Relaxed crystal structures

Rb6Si2O7 (P21/c), relaxed in r2SCAN:
{"group": "P2_1/c", "cell": {"a": 6.755, "b": 9.21, "c": 11.32, "beta": 125.57}, "sites": [["Rb", "4e", 0.1089, 0.2226, 0.2239], ["Rb", "4e", 0.293, 0.5257, 0.0458], ["Rb", "4e", 0.4801, 0.1477, 0.0915], ["Si", "4e", 0.1666, 0.6316, 0.6234], ["O", "2a", 0, 0, 0], ["O", "4e", 0.0039, 0.2234, 0.4346], ["O", "4e", 0.2296, 0.5779, 0.7789], ["O", "4e", 0.4116, 0.6555, 0.6288]]}
